Relaxed structures: I4/mmm Ca4P2O(001) on P63/mmc MoTe2(0001)

5 cells of Ca4P2O(001) on 9 of MoTe2(0001), with [1-10] along [1-100]; the film is strained by +0.7% and −3.1% in the plane and +0.8% along its normal. The learned potential PET-MAD placed the film on the substrate, for up to three pairs of terminations. DFT then relaxed up to 6 Å on each side of the interface, with the rest of the substrate held and the rest of the film rigid, and the same atoms of each slab alone.

The interface (60 Ca, 36 Mo, 15 O, 30 P and 72 Te atoms), relaxed in r2SCAN+rVV10:
213
Lattice="0 6.1415 0 -15.9562 -3.0708 0 0 0 61.44" pbc="T T F"
Te -14.188 -2.047 6.693
Te -10.642 -2.047 6.693
Te -12.415 1.024 6.693
Te -8.87 1.024 6.693
Te -5.324 1.024 6.693
Te -1.778 1.024 6.693
Te -7.097 4.094 6.693
Te -3.551 4.094 6.693
Te -0.005 4.094 6.693
Mo -12.417 -1.023 8.483
Mo -8.871 -1.023 8.483
Mo -5.326 -1.023 8.483
Mo -14.19 2.048 8.483
Mo -10.644 2.048 8.483
Mo -7.099 2.048 8.483
Mo -3.553 2.048 8.483
Mo -0.007 2.048 8.483
Mo -1.78 5.119 8.483
Te -14.189 -2.047 10.277
Te -10.643 -2.047 10.277
Te -12.416 1.023 10.277
Te -8.87 1.024 10.277
Te -5.325 1.024 10.277
Te -1.779 1.024 10.277
Te -7.098 4.094 10.277
Te -3.552 4.094 10.277
Te -0.006 4.094 10.277
Te -12.41 -1.024 13.754
Te -8.865 -1.024 13.754
Te -5.319 -1.024 13.754
Te -14.183 2.047 13.754
Te -10.638 2.047 13.754
Te -7.092 2.047 13.754
Te -3.546 2.047 13.754
Te 0 2.047 13.754
Te -1.773 5.118 13.754
Mo -14.183 -2.047 15.55
Mo -10.638 -2.047 15.55
Mo -12.41 1.024 15.55
Mo -8.865 1.024 15.55
Mo -5.319 1.024 15.55
Mo -1.773 1.024 15.55
Mo -7.092 4.094 15.55
Mo -3.546 4.094 15.55
Mo 0 4.094 15.55
Te -12.41 -1.024 17.345
Te -8.865 -1.024 17.345
Te -5.319 -1.024 17.345
Te -14.183 2.047 17.345
Te -10.638 2.047 17.345
Te -7.092 2.047 17.345
Te -3.546 2.047 17.345
Te 0 2.047 17.345
Te -1.773 5.118 17.345
Te -14.183 -2.047 20.874
Te -10.638 -2.047 20.874
Te -12.41 1.024 20.874
Te -8.865 1.024 20.874
Te -5.319 1.024 20.874
Te -1.773 1.024 20.874
Te -7.092 4.094 20.874
Te -3.546 4.094 20.874
Te 0 4.094 20.874
Mo -12.41 -1.024 22.669
Mo -8.865 -1.024 22.669
Mo -5.319 -1.024 22.669
Mo -14.183 2.047 22.669
Mo -10.638 2.047 22.669
Mo -7.092 2.047 22.669
Mo -3.546 2.047 22.669
Mo 0 2.047 22.669
Mo -1.773 5.118 22.669
Te -14.183 -2.047 24.465
Te -10.638 -2.047 24.465
Te -12.41 1.024 24.465
Te -8.865 1.024 24.465
Te -5.319 1.024 24.465
Te -1.773 1.024 24.465
Te -7.092 4.094 24.465
Te -3.546 4.094 24.465
Te 0 4.094 24.465
Te -15.947 -1.005 27.963
Te -12.398 -1.019 27.963
Te -8.856 -1.007 27.959
Te -5.303 -1.016 27.958
Te -14.17 2.059 27.958
Te -10.635 2.054 27.958
Te -7.082 2.063 27.959
Te -3.54 2.052 27.963
Te -1.767 5.13 27.958
Mo -8.86 1.047 29.747
Mo -15.947 1.053 29.748
Mo -7.078 4.117 29.747
Mo -14.174 -2.039 29.753
Mo -12.405 1.025 29.759
Mo -5.316 1.024 29.756
Mo -1.763 1.033 29.753
Mo -10.621 4.095 29.755
Mo -3.533 4.096 29.758
Te -15.947 -1.007 31.538
Te -12.394 -1.022 31.55
Te -8.858 -1.007 31.543
Te -3.544 2.049 31.55
Te -7.08 2.064 31.544
Te -5.297 -1.019 31.558
Te -14.164 2.059 31.559
Te -10.641 2.053 31.559
Te -1.774 5.13 31.558
Ca -3.161 0.524 34.519
Ca -15.942 0.581 34.499
Ca -9.548 0.559 34.505
Ca -12.762 3.593 34.519
Ca -6.376 3.629 34.505
P -15.942 -2.538 35.026
P -6.371 0.541 35.026
P -12.755 0.555 35.033
P -9.554 3.611 35.026
P -3.17 3.625 35.034
O -15.941 0.545 37.024
O -9.558 0.545 37.015
O -3.175 0.546 37.014
O -12.751 3.616 37.012
O -6.367 3.616 37.015
Ca -14.346 -0.988 37.051
Ca -11.154 -0.99 37.05
Ca -7.963 -0.989 37.063
Ca -14.346 2.08 37.076
Ca -11.154 2.079 37.065
Ca -7.963 2.082 37.063
Ca -4.772 2.081 37.051
Ca -1.58 2.083 37.053
Ca -4.771 5.151 37.065
Ca -1.58 5.151 37.076
P -15.941 -2.525 39.135
P -12.75 0.545 39.135
P -6.367 0.545 39.135
P -9.558 3.616 39.135
P -3.176 3.616 39.135
Ca -15.942 0.545 39.696
Ca -9.56 0.545 39.696
Ca -3.177 0.545 39.696
Ca -12.751 3.616 39.696
Ca -6.368 3.616 39.696
Ca -15.942 -2.525 42.011
Ca -12.751 0.545 42.011
Ca -6.368 0.545 42.011
Ca -9.56 3.616 42.011
Ca -3.177 3.616 42.011
P -15.944 0.545 42.573
P -9.561 0.545 42.573
P -3.179 0.546 42.573
P -12.753 3.616 42.573
P -6.37 3.616 42.573
O -15.942 -2.524 44.635
Ca -14.346 -0.99 44.636
Ca -11.156 -0.99 44.635
Ca -7.963 -0.99 44.636
O -12.751 0.547 44.635
O -6.368 0.547 44.635
Ca -14.347 2.081 44.635
Ca -11.154 2.081 44.636
Ca -7.965 2.081 44.635
Ca -4.772 2.081 44.636
Ca -1.582 2.081 44.635
O -9.559 3.617 44.635
O -3.177 3.617 44.635
Ca -4.773 5.152 44.635
Ca -1.581 5.152 44.636
P -15.941 0.545 46.698
P -9.558 0.545 46.698
P -3.176 0.545 46.698
P -12.75 3.616 46.698
P -6.367 3.616 46.698
Ca -15.942 -2.526 47.259
Ca -12.751 0.545 47.259
Ca -6.368 0.545 47.259
Ca -9.56 3.616 47.259
Ca -3.177 3.616 47.259
Ca -15.942 0.545 49.574
Ca -9.56 0.545 49.574
Ca -3.177 0.545 49.574
Ca -12.751 3.616 49.574
Ca -6.368 3.616 49.574
P -15.944 -2.525 50.136
P -12.753 0.546 50.136
P -6.37 0.545 50.136
P -9.561 3.616 50.136
P -3.179 3.616 50.136
Ca -14.347 -0.99 52.209
Ca -11.155 -0.991 52.208
Ca -7.965 -0.99 52.209
Ca -14.346 2.08 52.208
Ca -11.156 2.08 52.209
Ca -7.964 2.08 52.208
Ca -4.774 2.08 52.209
Ca -1.581 2.08 52.208
Ca -4.773 5.15 52.208
Ca -1.583 5.151 52.209
O -15.942 0.544 52.251
O -9.56 0.544 52.251
O -3.177 0.544 52.251
O -12.751 3.615 52.251
O -6.369 3.615 52.251
P -15.943 -2.528 54.288
P -12.752 0.543 54.288
P -6.37 0.543 54.288
P -9.561 3.614 54.288
P -3.178 3.614 54.288
Ca -15.942 0.548 54.743
Ca -9.56 0.548 54.743
Ca -3.177 0.548 54.743
Ca -12.751 3.619 54.743
Ca -6.369 3.619 54.743

The strained slab of I4/mmm Ca4P2O(001) alone (60 Ca, 15 O and 30 P atoms), relaxed in r2SCAN+rVV10:
105
Lattice="0 6.1415 0 -15.9562 -3.0708 0 0 0 33.6" pbc="T T F"
Ca -15.945 0.552 6.713
Ca -9.561 0.551 6.713
Ca -3.179 0.551 6.713
Ca -12.748 3.622 6.713
Ca -6.368 3.621 6.713
P -15.946 -2.521 7.161
P -12.752 0.551 7.161
P -6.37 0.55 7.162
P -9.562 3.621 7.161
P -3.181 3.621 7.162
Ca -14.351 -0.988 9.225
Ca -11.162 -0.98 9.228
Ca -7.971 -0.991 9.227
O -15.944 0.551 9.168
O -9.561 0.551 9.169
O -3.179 0.551 9.172
Ca -14.346 2.083 9.225
Ca -11.152 2.091 9.228
Ca -7.96 2.08 9.227
Ca -4.771 2.09 9.229
Ca -1.582 2.085 9.228
O -12.752 3.622 9.166
O -6.37 3.621 9.173
Ca -4.778 5.161 9.228
Ca -1.585 5.155 9.228
P -15.943 -2.52 11.303
P -12.752 0.551 11.303
P -6.37 0.551 11.303
P -9.561 3.622 11.303
P -3.179 3.622 11.303
Ca -15.945 0.551 11.864
Ca -9.562 0.551 11.864
Ca -3.18 0.551 11.864
Ca -12.753 3.621 11.864
Ca -6.371 3.621 11.864
Ca -15.945 -2.52 14.179
Ca -12.753 0.551 14.179
Ca -6.371 0.551 14.179
Ca -9.562 3.622 14.179
Ca -3.18 3.622 14.179
P -15.946 0.551 14.741
P -9.564 0.551 14.741
P -3.181 0.551 14.741
P -12.755 3.622 14.741
P -6.373 3.622 14.741
O -15.944 -2.518 16.803
Ca -14.348 -0.984 16.804
Ca -11.158 -0.984 16.803
Ca -7.966 -0.984 16.804
O -12.753 0.552 16.803
O -6.371 0.552 16.803
Ca -14.35 2.086 16.803
Ca -11.157 2.087 16.804
Ca -7.967 2.087 16.803
Ca -4.775 2.087 16.804
Ca -1.585 2.087 16.803
O -9.562 3.623 16.803
O -3.18 3.623 16.803
Ca -4.776 5.157 16.803
Ca -1.583 5.157 16.804
P -15.943 0.551 18.866
P -9.561 0.551 18.866
P -3.179 0.551 18.866
P -12.752 3.622 18.866
P -6.37 3.622 18.866
Ca -15.945 -2.52 19.427
Ca -12.753 0.551 19.427
Ca -6.371 0.551 19.427
Ca -9.562 3.621 19.427
Ca -3.18 3.621 19.427
Ca -15.945 0.551 21.742
Ca -9.562 0.551 21.742
Ca -3.18 0.551 21.742
Ca -12.753 3.622 21.742
Ca -6.371 3.622 21.742
P -15.946 -2.52 22.304
P -12.755 0.551 22.304
P -6.373 0.551 22.304
P -9.564 3.622 22.304
P -3.181 3.622 22.304
Ca -14.35 -0.985 24.377
Ca -11.158 -0.985 24.377
Ca -7.968 -0.985 24.377
O -15.945 0.55 24.419
O -9.562 0.55 24.419
O -3.18 0.55 24.419
Ca -14.349 2.085 24.377
Ca -11.159 2.086 24.377
Ca -7.967 2.085 24.377
Ca -4.776 2.086 24.377
Ca -1.584 2.085 24.377
O -12.754 3.621 24.419
O -6.371 3.621 24.419
Ca -4.775 5.156 24.377
Ca -1.585 5.157 24.377
P -15.946 -2.522 26.456
P -12.755 0.549 26.456
P -6.372 0.549 26.456
P -9.563 3.619 26.456
P -3.181 3.619 26.456
Ca -15.945 0.554 26.911
Ca -9.563 0.554 26.911
Ca -3.18 0.554 26.911
Ca -12.754 3.625 26.911
Ca -6.371 3.625 26.911
